Relaxed point defects in TeZnSeMg (R3m)

Each is one defect in a periodic cell, named by the atoms that it adds and removes. Nearby atoms may have rearranged, and its site needn't be the most stable one. Unless it was free, the lattice is the bulk crystal's, which may come from another functional.

One interstitial H atom (HMg20Se20Te20Zn20, charge +1), relaxed in r2SCAN:
81
Lattice="-8.5585 0 0 -4.2793 -7.4119 0 -4.2793 -2.4706 34.6582" pbc="T T T"
Te -8.578 -7.375 0.071
Te -4.294 -7.38 0.065
Te -6.446 -3.679 0.069
Te -2.145 -3.687 0.102
Zn -10.726 -6.145 1.048
Zn -6.441 -6.135 1.016
Zn -8.581 -2.409 1.035
Zn -4.306 -2.427 1.009
Te -6.43 -6.171 3.631
Te -8.565 -2.468 3.647
Te -4.294 -2.463 3.627
Te -10.71 -6.181 3.656
Zn -4.3 -4.916 4.528
Zn -2.159 -1.213 4.527
Zn -8.578 -4.925 4.55
Zn -6.441 -1.221 4.56
Te -8.571 -4.944 7.187
Te -4.294 -4.934 7.168
Te -6.429 -1.239 7.19
Te -2.157 -1.232 7.168
Zn -12.863 -7.391 8.063
Zn -8.583 -7.397 8.099
Zn -10.724 -3.685 8.077
Zn -6.444 -3.692 8.099
Te -12.814 -7.407 10.72
Te -8.53 -7.416 10.748
Te -10.676 -3.701 10.731
Te -6.389 -3.706 10.746
Zn -10.682 -6.157 11.615
Zn -6.399 -6.161 11.632
Zn -4.261 -2.455 11.647
Zn -8.542 -2.448 11.613
Te -10.674 -6.189 14.278
Te -6.396 -6.192 14.289
Te -8.534 -2.482 14.275
Te -4.257 -2.487 14.302
Zn -8.547 -4.932 15.174
Zn -4.266 -4.942 15.18
Zn -6.412 -1.226 15.178
Zn -2.125 -1.231 15.179
Se -12.804 -4.992 17.669
Se -8.527 -4.979 17.659
Se -10.658 -1.274 17.668
Se -6.391 -1.273 17.666
Mg -10.661 -6.21 18.395
Mg -6.399 -6.209 18.387
Mg -8.528 -2.512 18.398
Mg -4.25 -2.508 18.361
Se -10.691 -6.167 21.014
Se -6.442 -6.166 21.004
Se -8.564 -2.479 21.019
Se -4.285 -2.469 20.959
Mg -14.994 -8.652 21.69
Mg -10.688 -8.656 21.694
Mg -12.844 -4.934 21.686
Mg -8.562 -4.942 21.747
Se -15.001 -8.675 24.29
Se -10.669 -8.685 24.294
Se -12.842 -4.945 24.286
Se -8.564 -4.955 24.494
Mg -8.561 -2.358 25.049
Mg -10.803 -6.255 25.051
Mg -6.335 -6.244 25.069
Mg -4.277 -2.495 25.094
Mg -8.597 -4.917 27.232
Se -10.759 -6.183 27.655
Se -6.433 -6.167 27.671
Se -4.299 -2.46 27.673
Se -8.584 -2.406 27.655
Mg -10.694 -8.65 28.469
Mg -15.02 -8.644 28.475
Mg -12.862 -4.912 28.472
H -8.441 -5.014 29.923
Se -14.968 -8.677 31.055
Se -10.672 -8.68 31.053
Se -12.822 -4.961 31.051
Se -8.527 -4.972 31.39
Mg -4.264 -2.495 31.932
Mg -10.796 -6.266 31.954
Mg -6.28 -6.271 31.996
Mg -8.543 -2.357 31.956

One interstitial H atom (HMg20Se20Te20Zn20, charge -1), loosely relaxed in r2SCAN:
81
Lattice="-8.5585 0 0 -4.2793 -7.4119 0 -4.2793 -2.4706 34.6582" pbc="T T T"
Te -8.576 -7.379 -0.003
Zn -10.722 -6.128 0.924
Zn -6.438 -6.131 0.923
Zn -8.578 -2.423 0.925
Zn -4.3 -2.424 0.915
Te -10.716 -6.158 3.576
Te -6.436 -6.16 3.573
Te -8.577 -2.458 3.579
Te -4.297 -2.439 3.562
Zn -8.584 -4.913 4.497
Zn -4.307 -4.888 4.46
Zn -6.446 -1.2 4.487
Zn -2.168 -1.2 4.486
Te -8.577 -4.938 7.141
Te -4.297 -4.904 7.099
Te -6.434 -1.218 7.128
Te -2.16 -1.219 7.128
Zn -12.864 -7.353 8.015
Zn -8.589 -7.389 8.094
Zn -10.728 -3.676 8.059
Zn -6.448 -3.673 8.059
Te -12.818 -7.354 10.643
Te -8.534 -7.412 10.733
Te -10.67 -3.685 10.698
Te -6.397 -3.685 10.699
Zn -10.689 -6.145 11.64
Zn -6.398 -6.139 11.646
Zn -8.537 -2.381 11.588
Zn -4.263 -2.458 11.676
Te -8.532 -2.32 14.194
Te -10.682 -6.135 14.253
Te -6.39 -6.137 14.259
Te -4.255 -2.517 14.312
Zn -8.545 -4.789 14.996
Zn -6.362 -1.171 15.208
Zn -2.169 -1.166 15.226
Zn -4.274 -4.957 15.384
Se -8.525 -4.694 17.385
Se -10.602 -8.626 17.652
Se -6.465 -8.627 17.675
Se -12.823 -5.132 17.795
Mg -4.261 -2.621 18.435
Mg -8.537 -2.34 18.389
Mg -10.284 -6.195 18.637
Mg -6.786 -6.195 18.653
H -8.539 -6.405 19.678
Se -8.575 -2.708 20.96
Se -4.269 -2.43 21.054
Se -10.932 -6.293 21.157
Se -6.188 -6.253 21.188
Mg -8.565 -5.363 21.402
Mg -10.789 -8.772 21.777
Mg -14.882 -8.739 21.787
Mg -12.817 -4.84 21.956
Se -8.554 -5.059 24.219
Se -14.937 -8.721 24.401
Se -10.716 -8.737 24.384
Se -12.816 -4.928 24.531
Mg -10.665 -6.232 25.067
Mg -6.435 -6.212 25.06
Mg -8.555 -2.626 25.086
Mg -4.271 -2.449 25.167
Se -10.704 -6.181 27.698
Se -6.444 -6.17 27.695
Se -8.575 -2.499 27.702
Se -4.294 -2.431 27.761
Mg -12.848 -4.938 28.406
Mg -14.967 -8.637 28.452
Mg -10.732 -8.645 28.462
Mg -8.572 -4.962 28.477
Se -12.832 -4.959 31.028
Se -14.965 -8.662 31.056
Se -10.701 -8.665 31.064
Se -8.555 -4.964 31.074
Mg -10.708 -6.187 31.813
Mg -6.408 -6.185 31.81
Mg -8.56 -2.485 31.82
Mg -4.276 -2.484 31.796
Te -8.575 -9.853 34.646
Te -6.433 -6.144 34.65
Te -10.715 -6.147 34.652

One interstitial H atom (HMg20Se20Te20Zn20, atomic moments summing to 0.5 μB), relaxed in r2SCAN:
81
Lattice="-8.5585 0 0 -4.2793 -7.4119 0 -4.2793 -2.4706 34.6582" pbc="T T T"
Te -8.601 -7.354 0.018
Te -4.322 -7.355 0.015
Te -6.462 -3.648 0.018
Te -2.182 -3.648 0.018
Zn -10.749 -6.101 0.928
Zn -6.468 -6.101 0.929
Zn -8.608 -2.394 0.93
Zn -4.329 -2.395 0.928
Te -10.737 -6.12 3.586
Te -6.458 -6.118 3.586
Te -8.597 -2.414 3.588
Te -4.32 -2.412 3.584
Zn -8.609 -4.863 4.489
Zn -4.329 -4.86 4.48
Zn -6.469 -1.156 4.485
Zn -2.191 -1.155 4.483
Te -8.583 -4.907 7.145
Te -4.304 -4.885 7.135
Te -6.444 -1.194 7.139
Te -2.162 -1.192 7.137
Zn -12.87 -7.34 8.025
Zn -10.728 -3.644 8.045
Zn -6.458 -3.647 8.049
Zn -8.593 -7.363 8.053
Te -12.806 -7.378 10.679
Te -8.526 -7.398 10.713
Te -10.66 -3.684 10.705
Te -6.393 -3.687 10.707
Zn -10.674 -6.146 11.598
Zn -6.389 -6.145 11.598
Zn -8.527 -2.411 11.587
Zn -4.255 -2.446 11.606
Te -8.512 -2.423 14.243
Te -10.669 -6.179 14.251
Te -6.375 -6.18 14.25
Te -4.24 -2.491 14.267
Zn -8.531 -4.898 15.039
Zn -4.255 -4.94 15.218
Zn -6.363 -1.214 15.183
Zn -2.127 -1.218 15.18
Se -8.497 -4.912 17.53
Se -10.663 -1.266 17.647
Se -6.341 -1.266 17.648
Se -12.779 -5.027 17.678
Mg -8.507 -2.459 18.411
Mg -4.228 -2.542 18.426
Mg -10.579 -6.213 18.474
Mg -6.422 -6.212 18.467
H -8.527 -6.181 19.462
Se -8.556 -2.593 20.984
Se -4.27 -2.507 21.012
Se -10.766 -6.263 21.052
Se -6.341 -6.253 21.053
Mg -8.555 -5.099 21.725
Mg -14.942 -8.739 21.798
Mg -10.716 -8.747 21.797
Mg -12.826 -4.957 21.851
Se -8.545 -5.051 24.331
Se -10.689 -8.751 24.371
Se -14.955 -8.744 24.374
Se -12.821 -5.014 24.414
Mg -10.682 -6.267 25.139
Mg -6.414 -6.261 25.141
Mg -8.549 -2.583 25.141
Mg -4.267 -2.538 25.167
Se -10.715 -6.201 27.718
Se -6.441 -6.197 27.72
Se -8.579 -2.502 27.719
Se -4.298 -2.484 27.739
Mg -14.987 -8.67 28.503
Mg -10.721 -8.673 28.504
Mg -12.853 -4.966 28.494
Mg -8.576 -4.973 28.51
Se -14.98 -8.673 31.082
Se -10.706 -8.676 31.083
Se -12.843 -4.968 31.076
Se -8.565 -4.971 31.087
Mg -4.288 -2.49 31.85
Mg -10.711 -6.198 31.855
Mg -6.426 -6.196 31.855
Mg -8.569 -2.492 31.857
